Relaxed structures from a DFT study of interstitial N inside the layer in free-standing monolayer ZrNCl (β)

They can include metastable forms and reference structures, such as a clean host or a free molecule. Learned potentials proposed many of the starting structures, and made any amorphous part.

A slab (Cl54N55Zr54, charge -1), relaxed in HSE06:
163
Lattice="16.2183 9.3637 0 -16.2183 9.3637 0 0 0 22" pbc="T T F"
Cl 14.416 8.345 7.825
Cl 0.025 2.092 7.916
Cl -8.99 5.204 7.935
Cl -5.403 5.21 7.93
Cl -1.802 5.193 7.931
Cl 1.799 5.21 7.93
Cl 5.386 5.204 7.935
Cl 8.959 5.184 7.93
Cl -14.354 8.322 7.92
Cl -10.773 8.32 7.934
Cl -7.189 8.326 7.939
Cl -3.596 8.326 7.938
Cl -0.008 8.326 7.938
Cl 3.585 8.326 7.938
Cl 7.168 8.32 7.934
Cl 10.75 8.322 7.92
Cl -9.005 11.438 7.938
Cl -5.404 11.444 7.946
Cl 1.8 11.444 7.946
Cl 5.401 11.438 7.938
Cl -12.58 11.459 7.922
Cl 8.975 11.459 7.922
Cl 12.588 11.456 7.916
Cl 3.655 14.548 7.93
Cl -3.644 14.581 7.943
Cl 0.04 14.581 7.943
Cl -1.802 11.466 7.955
Zr -3.595 4.134 9.731
Zr -0.009 4.134 9.731
Zr -7.21 4.172 9.744
Zr 3.606 4.172 9.744
Zr -8.987 7.284 9.749
Zr -5.388 7.28 9.746
Zr -1.802 7.278 9.742
Zr 1.784 7.28 9.746
Zr 5.382 7.284 9.748
Zr 12.531 7.347 9.701
Zr 14.417 10.315 9.733
Zr -14.354 10.433 9.729
Zr -10.789 10.405 9.75
Zr 7.185 10.405 9.75
Zr 10.751 10.434 9.729
Zr 0.083 16.711 9.701
Zr 7.2 4.158 9.751
Zr -12.566 7.277 9.753
Zr 8.962 7.277 9.753
Zr -7.196 10.403 9.752
Zr -3.597 10.416 9.757
Zr -0.007 10.416 9.757
Zr 3.592 10.403 9.752
Zr -5.424 13.533 9.757
Zr -1.802 13.545 9.781
Zr 1.82 13.533 9.757
Zr 5.415 13.522 9.751
N 0.113 0.064 10.155
N -5.418 3.144 10.183
N -1.802 3.063 10.161
N 1.814 3.144 10.183
N 5.403 3.123 10.193
N -10.769 6.231 10.196
N -7.189 6.248 10.192
N -3.594 6.226 10.182
N -0.01 6.226 10.182
N 3.585 6.248 10.191
N 7.165 6.231 10.196
N 10.715 6.223 10.19
N -12.57 9.365 10.19
N -8.99 9.362 10.197
N -5.392 9.362 10.196
N -1.802 9.364 10.193
N 1.788 9.362 10.196
N 5.386 9.362 10.197
N 8.965 9.365 10.19
N 12.501 9.428 10.155
N -7.221 12.477 10.196
N -3.595 12.495 10.197
N -0.009 12.495 10.197
N 3.617 12.477 10.196
N 7.211 12.486 10.194
N -1.802 15.63 10.166
N 1.899 15.586 10.19
N -1.802 16.974 10.592
N -3.591 4.139 11.88
N -0.013 4.139 11.879
N -7.211 4.169 11.9
N 3.607 4.168 11.9
N 7.205 4.159 11.907
N -12.546 7.298 11.909
N -8.982 7.286 11.905
N -5.385 7.278 11.898
N -1.802 7.279 11.892
N 1.781 7.278 11.898
N 5.378 7.286 11.905
N 8.941 7.298 11.91
N 12.429 7.265 11.935
N 14.417 10.343 11.858
N -14.366 10.42 11.898
N -10.782 10.413 11.906
N -7.191 10.398 11.906
N -3.596 10.414 11.905
N -0.008 10.414 11.905
N 3.587 10.398 11.906
N 7.178 10.413 11.906
N 10.762 10.421 11.898
N -5.416 13.497 11.905
N 1.812 13.497 11.905
N 5.41 13.523 11.907
N -1.802 13.558 11.901
N 0.185 16.628 11.936
Zr -1.802 3.065 12.305
Zr 1.805 3.117 12.336
Zr 5.408 3.124 12.348
Zr -7.188 6.243 12.346
Zr -3.591 6.221 12.331
Zr -0.013 6.221 12.331
Zr 3.584 6.243 12.346
Zr 12.57 9.332 12.294
Zr -12.583 9.37 12.35
Zr -5.388 9.363 12.347
Zr -1.802 9.366 12.345
Zr 1.783 9.363 12.347
Zr 8.979 9.37 12.35
Zr -0.01 12.51 12.35
Zr 7.206 12.488 12.348
Zr 10.809 12.481 12.336
Zr -1.802 15.717 12.341
Zr 0.045 18.696 12.294
Zr -10.779 6.243 12.353
Zr 7.175 6.243 12.353
Zr 10.737 6.227 12.36
Zr -8.991 9.364 12.352
Zr 5.387 9.364 12.352
Zr -7.209 12.476 12.351
Zr -3.594 12.51 12.35
Zr 3.605 12.476 12.351
Zr 1.878 15.591 12.36
Cl -0.004 2.056 14.119
Cl -5.387 5.193 14.147
Cl -1.802 5.181 14.134
Cl 1.783 5.192 14.147
Cl -3.592 8.314 14.15
Cl -0.012 8.314 14.15
Cl 14.416 8.33 14.116
Cl 12.619 11.42 14.119
Cl -3.603 14.578 14.15
Cl 3.626 2.098 14.159
Cl -8.992 5.205 14.161
Cl 5.388 5.205 14.161
Cl 8.97 5.187 14.175
Cl -10.766 8.332 14.167
Cl -7.181 8.318 14.158
Cl 3.577 8.318 14.158
Cl 7.162 8.331 14.167
Cl -14.344 8.354 14.171
Cl 10.74 8.354 14.172
Cl -8.997 11.442 14.162
Cl -5.399 11.437 14.162
Cl -1.802 11.447 14.155
Cl 1.795 11.437 14.162
Cl 5.393 11.442 14.162
Cl 8.988 11.462 14.159
Cl -0.001 14.577 14.15
Cl 3.644 14.551 14.175

A slab (Cl54N55Zr54, charge +2, net moment 1 μB), relaxed in rev-vdW-DF2:
163
Lattice="16.242 9.3773 0 -16.242 9.3773 0 0 0 22" pbc="T T F"
Cl -14.343 8.378 7.714
Cl 14.412 8.325 7.847
Cl -0.025 14.565 7.822
Cl 0.013 2.09 7.87
Cl 3.642 2.111 7.86
Cl -9.014 5.203 7.883
Cl -5.403 5.193 7.894
Cl -1.806 5.204 7.89
Cl 1.805 5.23 7.882
Cl 5.422 5.224 7.888
Cl -10.799 8.335 7.867
Cl -7.197 8.337 7.891
Cl -3.601 8.345 7.901
Cl 7.22 8.338 7.897
Cl 10.839 8.31 7.918
Cl -0.011 8.355 7.897
Cl 3.599 8.355 7.891
Cl 9.031 11.446 7.897
Cl 12.642 11.414 7.906
Cl -8.998 11.468 7.891
Cl -5.382 11.487 7.918
Cl -1.809 11.499 7.928
Cl 1.768 11.483 7.896
Cl 5.404 11.466 7.889
Cl -7.197 14.585 7.911
Cl 3.599 14.592 7.869
Cl -3.522 14.638 7.991
Zr 0.179 16.769 9.328
Zr 1.868 1.108 9.642
Zr -12.574 7.301 9.645
Zr -3.605 4.155 9.682
Zr 0.001 4.178 9.67
Zr 3.626 4.196 9.672
Zr 7.22 4.17 9.691
Zr -8.998 7.29 9.673
Zr -5.405 7.284 9.687
Zr -1.807 7.29 9.688
Zr 1.798 7.302 9.682
Zr 5.406 7.305 9.685
Zr 8.99 7.295 9.699
Zr 12.558 7.299 9.739
Zr -10.8 10.43 9.666
Zr -7.209 10.414 9.692
Zr -3.609 10.409 9.705
Zr -0.01 10.414 9.7
Zr 3.605 10.421 9.682
Zr 7.217 10.421 9.688
Zr 10.821 10.414 9.701
Zr 14.461 10.402 9.678
Zr -5.424 13.534 9.726
Zr 1.806 13.54 9.654
Zr 5.425 13.539 9.668
Zr 9.031 13.537 9.683
Zr -1.794 13.522 9.757
N -1.796 3.097 10.128
N 5.419 3.129 10.138
N 1.82 3.159 10.126
N -7.209 6.242 10.142
N -3.603 6.239 10.146
N -10.815 6.25 10.122
N -0.003 6.255 10.14
N 3.604 6.269 10.142
N -16.126 9.389 10.071
N -12.613 9.374 10.106
N -9.013 9.373 10.137
N 1.793 9.391 10.149
N 5.408 9.389 10.147
N 3.591 12.519 10.127
N 7.219 12.504 10.14
N 1.783 15.675 10.066
N 10.794 6.247 10.174
N 7.201 6.25 10.153
N 12.63 9.343 10.17
N -5.407 9.371 10.156
N -1.803 9.38 10.163
N 9.023 9.377 10.16
N -7.215 12.5 10.163
N -3.585 12.507 10.192
N -0.022 12.524 10.177
N 10.834 12.487 10.15
N -1.67 15.7 10.208
N -1.278 16.8 10.998
N -1.774 1.026 11.832
N 1.826 1.07 11.828
N 0.001 4.168 11.842
N 3.62 4.183 11.849
N -9.022 7.285 11.847
N -10.827 10.414 11.84
N 5.41 13.545 11.839
N 1.797 13.575 11.825
N -0.132 16.591 11.796
N 3.594 16.652 11.81
N -3.598 4.154 11.852
N 7.214 4.165 11.865
N -5.411 7.28 11.861
N -1.805 7.293 11.862
N 1.798 7.305 11.856
N 5.402 7.307 11.861
N 8.987 7.297 11.876
N -7.22 10.408 11.865
N -3.615 10.407 11.88
N -0.004 10.443 11.875
N 3.603 10.437 11.853
N 7.217 10.423 11.862
N 10.848 10.398 11.874
N -5.421 13.526 11.896
N 9.031 13.534 11.856
N -1.833 13.586 11.936
N -3.677 16.577 11.93
Zr 1.818 15.609 12.244
Zr 0.033 0.068 12.263
Zr -1.796 3.129 12.301
Zr 5.411 3.126 12.311
Zr 1.82 3.156 12.303
Zr -10.82 6.246 12.297
Zr -7.215 6.239 12.315
Zr -3.606 6.24 12.319
Zr -0.001 6.254 12.314
Zr 3.603 6.265 12.317
Zr 7.186 6.251 12.33
Zr 12.635 9.349 12.324
Zr -12.618 9.38 12.276
Zr -9.024 9.366 12.31
Zr -5.424 9.353 12.329
Zr -1.805 9.364 12.334
Zr 1.805 9.381 12.32
Zr 5.41 9.387 12.32
Zr 9.013 9.382 12.333
Zr -7.242 12.484 12.336
Zr 0.004 12.499 12.348
Zr 3.618 12.509 12.302
Zr 7.223 12.504 12.315
Zr 10.836 12.493 12.32
Zr 10.74 6.23 12.36
Zr -3.645 12.456 12.357
Zr -1.978 15.524 12.67
Cl 1.716 17.662 14.01
Cl 0.016 2.061 14.084
Cl -5.405 5.192 14.109
Cl -1.796 5.196 14.105
Cl 1.801 5.21 14.105
Cl 5.398 5.21 14.114
Cl 8.984 5.195 14.143
Cl -10.867 8.32 14.084
Cl -7.231 8.318 14.111
Cl -3.608 8.324 14.119
Cl 0.001 8.346 14.114
Cl 7.201 8.345 14.12
Cl 10.816 8.328 14.133
Cl 3.598 8.355 14.111
Cl -12.642 11.442 14.092
Cl -9.042 11.443 14.111
Cl -5.428 11.436 14.135
Cl 12.669 11.429 14.096
Cl -1.804 11.473 14.133
Cl 1.804 11.505 14.106
Cl 5.402 11.481 14.105
Cl 9.029 11.46 14.112
Cl 3.577 14.61 14.074
Cl 7.205 14.584 14.101
Cl 14.457 8.352 14.155
Cl 0.031 14.598 14.178
Cl -3.692 14.528 14.286

A slab (Cl54N55Zr54, charge +1), relaxed in rev-vdW-DF2:
163
Lattice="16.242 9.3773 0 -16.242 9.3773 0 0 0 22" pbc="T T F"
Cl -14.366 8.37 7.765
Cl 0.015 2.11 7.859
Cl 3.649 2.116 7.85
Cl -9.006 5.202 7.876
Cl -5.403 5.196 7.887
Cl -1.807 5.211 7.884
Cl 1.807 5.237 7.874
Cl 5.42 5.224 7.881
Cl -10.794 8.335 7.859
Cl -7.197 8.335 7.884
Cl -3.602 8.345 7.896
Cl 7.217 8.337 7.89
Cl 10.832 8.311 7.913
Cl 14.424 8.327 7.873
Cl -0.012 8.355 7.892
Cl 3.601 8.353 7.884
Cl 9.03 11.449 7.89
Cl 12.639 11.423 7.9
Cl -9 11.465 7.884
Cl -5.389 11.48 7.91
Cl -1.811 11.5 7.929
Cl 1.776 11.474 7.888
Cl 5.413 11.459 7.881
Cl -7.211 14.58 7.9
Cl -0.014 14.581 7.851
Cl 3.628 14.576 7.854
Cl -3.539 14.633 7.991
Zr 0.126 16.749 9.441
Zr 1.875 1.108 9.64
Zr -12.583 7.296 9.64
Zr -3.603 4.155 9.682
Zr 0.002 4.178 9.67
Zr 3.626 4.197 9.672
Zr 7.219 4.168 9.691
Zr -9.001 7.289 9.674
Zr -5.405 7.285 9.688
Zr -1.807 7.293 9.689
Zr 1.798 7.304 9.682
Zr 5.405 7.305 9.686
Zr 8.987 7.293 9.7
Zr 12.55 7.3 9.748
Zr -10.8 10.427 9.667
Zr -7.209 10.413 9.692
Zr -3.607 10.414 9.708
Zr -0.01 10.419 9.702
Zr 3.606 10.422 9.683
Zr 7.218 10.421 9.689
Zr 10.821 10.415 9.701
Zr 14.468 10.399 9.685
Zr -5.425 13.532 9.725
Zr 1.808 13.539 9.654
Zr 5.424 13.539 9.667
Zr 9.032 13.537 9.684
Zr -1.798 13.537 9.781
N -1.796 3.106 10.126
N 5.418 3.129 10.135
N 1.823 3.169 10.124
N -10.811 6.249 10.119
N -7.208 6.243 10.139
N -3.604 6.241 10.144
N -0.003 6.258 10.138
N 3.604 6.271 10.139
N -16.117 9.446 10.075
N -12.604 9.374 10.105
N -9.011 9.371 10.135
N 1.796 9.389 10.146
N 5.409 9.388 10.144
N 3.602 12.511 10.125
N 7.222 12.503 10.137
N 10.833 12.491 10.148
N 1.821 15.643 10.063
N 7.196 6.248 10.15
N 10.775 6.236 10.165
N -5.408 9.371 10.153
N -1.805 9.38 10.161
N 9.02 9.377 10.156
N 12.621 9.353 10.163
N -7.221 12.495 10.159
N -3.595 12.504 10.189
N -0.018 12.516 10.174
N -1.716 15.691 10.229
N -1.329 16.888 10.998
N -1.778 1.039 11.837
N 1.845 1.08 11.835
N 0.002 4.171 11.844
N -9.02 7.285 11.847
N -10.82 10.417 11.841
N 5.412 13.546 11.84
N 1.802 13.567 11.826
N -0.098 16.625 11.768
N 3.601 16.658 11.811
N -3.601 4.157 11.852
N 3.624 4.186 11.85
N 7.214 4.165 11.865
N -5.411 7.28 11.861
N -1.806 7.291 11.863
N 1.798 7.303 11.856
N 5.4 7.308 11.861
N 8.977 7.3 11.876
N -7.219 10.406 11.866
N -3.615 10.404 11.881
N -0.003 10.43 11.875
N 3.603 10.433 11.855
N 7.215 10.425 11.863
N 10.84 10.402 11.874
N -5.425 13.518 11.895
N -1.825 13.538 11.936
N 9.03 13.535 11.857
N -3.731 16.597 11.924
Zr 1.809 15.619 12.218
Zr 0.036 0.075 12.251
Zr -1.798 3.13 12.299
Zr 5.413 3.126 12.309
Zr 1.823 3.157 12.3
Zr -7.216 6.239 12.312
Zr -3.607 6.241 12.316
Zr -0.001 6.253 12.311
Zr 3.604 6.265 12.315
Zr 7.185 6.252 12.328
Zr 12.634 9.341 12.314
Zr -12.615 9.38 12.275
Zr -9.022 9.366 12.308
Zr -5.421 9.356 12.326
Zr -1.804 9.366 12.333
Zr 1.804 9.382 12.317
Zr 5.409 9.389 12.318
Zr 9.014 9.381 12.33
Zr -7.239 12.483 12.333
Zr 0.004 12.498 12.346
Zr 3.614 12.512 12.298
Zr 7.221 12.505 12.311
Zr 10.836 12.492 12.318
Zr 5.418 15.625 12.292
Zr 10.736 6.224 12.36
Zr -3.636 12.462 12.36
Zr -1.936 15.559 12.558
Cl 1.729 17.674 14.008
Cl 0.019 2.068 14.087
Cl -5.408 5.194 14.113
Cl -1.797 5.198 14.11
Cl 1.804 5.212 14.11
Cl 5.398 5.212 14.119
Cl 8.975 5.191 14.15
Cl -10.857 8.323 14.09
Cl -7.229 8.317 14.116
Cl -3.611 8.317 14.124
Cl 0.002 8.335 14.119
Cl 7.194 8.347 14.126
Cl 10.798 8.336 14.141
Cl 14.451 8.343 14.126
Cl 3.598 8.352 14.116
Cl -9.038 11.443 14.117
Cl -5.431 11.432 14.141
Cl -1.804 11.441 14.146
Cl 12.662 11.437 14.1
Cl -12.63 11.451 14.1
Cl 1.808 11.493 14.112
Cl 5.403 11.482 14.109
Cl 9.024 11.464 14.117
Cl 0.012 14.597 14.148
Cl 3.579 14.612 14.07
Cl 7.207 14.585 14.105
Cl -3.674 14.542 14.235

A slab (Cl54N55Zr54, net moment 1 μB), relaxed in rev-vdW-DF2:
163
Lattice="16.242 9.3773 0 -16.242 9.3773 0 0 0 22" pbc="T T F"
Cl 14.438 8.372 7.804
Cl 0.027 2.09 7.922
Cl -9.009 5.213 7.946
Cl -5.414 5.216 7.939
Cl -1.805 5.198 7.937
Cl 1.804 5.216 7.939
Cl 5.4 5.214 7.946
Cl 8.981 5.198 7.939
Cl -14.355 8.339 7.905
Cl -10.788 8.334 7.943
Cl -7.202 8.339 7.947
Cl -3.604 8.336 7.941
Cl -0.005 8.336 7.941
Cl 3.593 8.339 7.947
Cl 7.178 8.334 7.943
Cl 10.746 8.339 7.905
Cl -12.597 11.477 7.931
Cl -9.015 11.459 7.947
Cl -5.411 11.465 7.947
Cl -1.805 11.476 7.935
Cl 1.802 11.465 7.947
Cl 5.406 11.459 7.947
Cl 8.988 11.477 7.931
Cl 12.606 11.467 7.922
Cl -3.645 14.608 7.914
Cl 0.036 14.608 7.914
Cl 3.652 14.576 7.939
Zr 1.868 1.078 9.734
Zr -3.602 4.145 9.735
Zr -0.007 4.145 9.735
Zr -1.805 7.285 9.743
Zr 12.477 7.354 9.653
Zr 14.437 10.346 9.72
Zr 10.765 10.455 9.734
Zr -1.805 13.523 9.719
Zr 0.156 16.732 9.653
Zr -7.224 4.18 9.751
Zr 3.614 4.18 9.751
Zr 7.21 4.166 9.757
Zr -12.567 7.295 9.756
Zr -8.997 7.297 9.757
Zr -5.398 7.289 9.751
Zr 1.789 7.289 9.751
Zr 5.388 7.297 9.757
Zr 8.958 7.295 9.756
Zr -10.802 10.425 9.756
Zr -7.208 10.417 9.756
Zr -3.608 10.418 9.75
Zr -0.002 10.418 9.75
Zr 3.599 10.417 9.756
Zr 7.193 10.425 9.756
Zr -5.436 13.546 9.751
Zr 1.827 13.546 9.752
Zr 5.423 13.543 9.757
N -1.805 15.611 10.129
N -5.425 3.149 10.198
N -1.805 3.061 10.172
N 1.815 3.149 10.198
N 5.414 3.129 10.211
N -10.786 6.243 10.214
N -3.6 6.235 10.195
N -0.009 6.235 10.195
N 7.176 6.243 10.214
N 10.734 6.24 10.198
N -7.201 6.257 10.209
N 3.592 6.257 10.209
N -16.134 9.423 10.159
N -12.591 9.379 10.202
N -9.004 9.378 10.213
N -5.402 9.375 10.207
N -1.805 9.377 10.197
N 1.793 9.375 10.207
N 5.394 9.378 10.213
N 8.982 9.379 10.202
N 12.525 9.423 10.159
N -7.225 12.499 10.208
N -3.597 12.51 10.19
N -0.013 12.51 10.19
N 3.616 12.499 10.208
N 7.219 12.507 10.211
N 1.899 15.618 10.199
N -1.805 16.92 10.412
N -3.592 4.145 11.903
N -0.017 4.145 11.903
N -7.222 4.174 11.927
N 3.612 4.174 11.927
N 7.221 4.167 11.932
N -12.584 7.305 11.931
N -8.999 7.298 11.933
N -5.393 7.292 11.923
N -1.805 7.295 11.914
N 1.784 7.292 11.923
N 5.39 7.298 11.933
N 8.974 7.305 11.931
N 12.534 7.263 11.927
N 14.437 10.34 11.873
N -14.395 10.434 11.917
N -10.801 10.428 11.932
N -7.201 10.419 11.93
N -3.601 10.437 11.919
N -0.008 10.437 11.919
N 3.592 10.419 11.93
N 7.191 10.428 11.932
N 10.786 10.434 11.917
N -5.413 13.53 11.916
N 1.804 13.53 11.916
N 5.412 13.544 11.932
N -1.805 13.615 11.896
N 0.099 16.64 11.927
Zr -1.805 3.073 12.336
Zr -16.2 9.356 12.325
Zr 12.59 9.356 12.325
Zr -5.417 3.127 12.37
Zr 1.807 3.127 12.37
Zr 5.417 3.13 12.384
Zr -3.596 6.234 12.365
Zr -0.013 6.234 12.365
Zr 10.776 6.243 12.377
Zr -10.8 6.253 12.389
Zr -7.201 6.254 12.383
Zr 3.591 6.254 12.383
Zr 7.191 6.253 12.389
Zr -12.603 9.385 12.38
Zr -9.004 9.379 12.388
Zr -5.397 9.378 12.379
Zr -1.805 9.381 12.369
Zr 1.788 9.378 12.379
Zr 5.395 9.379 12.388
Zr 8.993 9.385 12.38
Zr -7.218 12.498 12.382
Zr -3.602 12.527 12.363
Zr -0.007 12.527 12.363
Zr 3.609 12.498 12.383
Zr 7.216 12.508 12.384
Zr 1.856 15.62 12.377
Zr -1.805 15.692 12.422
Cl -0.012 2.05 14.146
Cl 12.645 11.427 14.146
Cl 3.621 2.093 14.189
Cl -9.012 5.212 14.194
Cl -5.392 5.2 14.178
Cl -1.805 5.187 14.163
Cl 1.783 5.2 14.178
Cl 5.403 5.212 14.194
Cl 9.013 5.202 14.195
Cl -14.407 8.346 14.177
Cl -10.799 8.342 14.196
Cl -7.192 8.336 14.19
Cl -3.594 8.34 14.176
Cl -0.015 8.34 14.176
Cl 3.583 8.336 14.19
Cl 7.19 8.342 14.196
Cl 10.797 8.346 14.177
Cl -9.008 11.463 14.193
Cl -5.396 11.47 14.182
Cl -1.805 11.497 14.163
Cl 1.786 11.47 14.182
Cl 5.399 11.463 14.193
Cl 9.012 11.47 14.189
Cl -3.596 14.598 14.184
Cl -0.013 14.598 14.184
Cl 3.62 14.579 14.195
Cl -1.805 17.704 14.159

A slab (Cl54N55Zr54, charge -1), relaxed in rev-vdW-DF2:
163
Lattice="16.242 9.3773 0 -16.242 9.3773 0 0 0 22" pbc="T T F"
Cl -3.62 2.156 7.817
Cl -9.03 5.229 7.823
Cl -1.8 5.235 7.826
Cl 1.807 5.187 7.839
Cl 5.415 5.195 7.835
Cl 9.032 5.214 7.83
Cl -5.429 5.253 7.817
Cl -10.846 8.349 7.839
Cl -3.617 8.345 7.821
Cl 0.013 8.32 7.823
Cl 3.62 8.309 7.826
Cl 7.219 8.326 7.822
Cl 10.841 8.343 7.831
Cl -7.236 8.358 7.826
Cl -1.797 11.417 7.806
Cl 1.835 11.427 7.817
Cl 5.418 11.45 7.821
Cl -9.035 11.469 7.835
Cl -5.422 11.466 7.822
Cl 8.989 11.49 7.806
Cl 0.058 14.541 7.817
Cl -3.596 14.594 7.831
Cl 3.634 14.578 7.826
Cl -0.021 2.066 7.87
Cl 3.59 2.073 7.852
Cl 14.447 8.341 7.868
Cl 1.779 17.703 7.87
Zr -7.236 4.199 9.636
Zr -3.618 4.2 9.64
Zr 7.224 4.171 9.645
Zr -9.033 7.313 9.644
Zr -5.423 7.312 9.637
Zr -1.801 7.297 9.641
Zr 1.817 7.276 9.644
Zr 5.426 7.277 9.642
Zr 9.055 7.298 9.639
Zr 12.73 7.35 9.641
Zr -7.227 10.438 9.642
Zr -3.615 10.413 9.637
Zr 0.018 10.389 9.636
Zr 3.621 10.402 9.637
Zr 7.211 10.417 9.637
Zr 10.772 10.481 9.627
Zr -1.78 13.465 9.627
Zr 1.828 13.521 9.64
Zr 5.419 13.546 9.641
Zr -5.394 13.57 9.639
Zr 1.754 1.013 9.689
Zr 3.599 4.145 9.66
Zr -0.003 4.168 9.656
Zr -10.853 10.422 9.66
Zr 14.386 10.441 9.702
Zr -0.007 16.615 9.702
Zr 3.608 16.668 9.656
N 1.793 3.102 10.119
N 5.414 3.126 10.104
N -5.434 3.194 10.086
N -1.816 3.178 10.1
N 3.619 6.231 10.098
N -10.82 6.253 10.097
N -7.23 6.28 10.09
N -3.616 6.284 10.089
N 0.006 6.258 10.097
N 7.236 6.251 10.09
N 10.868 6.274 10.093
N 16.186 9.345 10.141
N -12.659 9.379 10.119
N -9.036 9.396 10.098
N -5.427 9.391 10.089
N -1.804 9.374 10.088
N 1.823 9.354 10.091
N 5.419 9.359 10.089
N 8.994 9.372 10.09
N 12.519 9.525 10.062
N -7.21 12.519 10.09
N -3.629 12.481 10.09
N 0.049 12.451 10.086
N 3.634 12.481 10.089
N 7.216 12.505 10.088
N -1.733 15.456 10.062
N 1.845 15.593 10.1
N 13.844 7.993 11.402
N -7.25 4.202 11.813
N -3.632 4.21 11.82
N 0.016 4.19 11.829
N 3.601 4.15 11.83
N 7.222 4.17 11.817
N -12.605 7.297 11.829
N -9.027 7.315 11.818
N -5.425 7.312 11.812
N -1.801 7.292 11.816
N 1.821 7.279 11.818
N 5.423 7.281 11.814
N 9.043 7.291 11.812
N 12.67 7.315 11.842
N -10.847 10.421 11.83
N -7.225 10.434 11.814
N -3.609 10.405 11.812
N 0.014 10.375 11.813
N 3.62 10.401 11.812
N 7.207 10.427 11.812
N 10.764 10.495 11.818
N -1.771 13.452 11.818
N 1.83 13.504 11.82
N 5.415 13.549 11.816
N -5.406 13.563 11.811
N 1.75 1.01 11.853
N -1.807 1.18 11.859
N 0.118 16.6 11.859
Zr 10.855 6.267 12.235
Zr 1.786 3.103 12.287
Zr 5.412 3.125 12.275
Zr -5.443 3.168 12.263
Zr -1.81 3.201 12.29
Zr 3.619 6.234 12.27
Zr -10.816 6.256 12.272
Zr -7.228 6.275 12.267
Zr -3.62 6.275 12.266
Zr 0.009 6.26 12.272
Zr 7.237 6.254 12.258
Zr 16.158 9.329 12.285
Zr -12.662 9.373 12.287
Zr -9.033 9.394 12.27
Zr -5.42 9.39 12.263
Zr -1.803 9.369 12.264
Zr 1.82 9.357 12.267
Zr 5.422 9.366 12.263
Zr 9.022 9.397 12.257
Zr 12.642 9.489 12.318
Zr -7.208 12.518 12.258
Zr -3.593 12.492 12.257
Zr 0.022 12.457 12.263
Zr 3.625 12.482 12.266
Zr 7.212 12.509 12.264
Zr -1.703 15.581 12.318
Zr 1.867 15.587 12.29
Cl -3.645 2.142 14.103
Cl -0.006 2.111 14.107
Cl 3.604 2.08 14.092
Cl -9.029 5.227 14.086
Cl -5.437 5.245 14.087
Cl 1.815 5.213 14.092
Cl 5.425 5.207 14.083
Cl 9.051 5.226 14.064
Cl -1.81 5.252 14.102
Cl -10.82 8.343 14.092
Cl -3.617 8.34 14.082
Cl 0.012 8.322 14.086
Cl 3.624 8.321 14.082
Cl 7.226 8.334 14.074
Cl -7.224 8.356 14.082
Cl 10.827 8.378 14.075
Cl -1.794 11.412 14.089
Cl 1.823 11.424 14.087
Cl -9.02 11.472 14.083
Cl -5.411 11.468 14.074
Cl 5.415 11.452 14.082
Cl 8.986 11.495 14.089
Cl 0.032 14.527 14.103
Cl -3.573 14.565 14.075
Cl 3.643 14.561 14.102
Cl 1.825 17.694 14.107
Cl 14.454 8.345 14.194
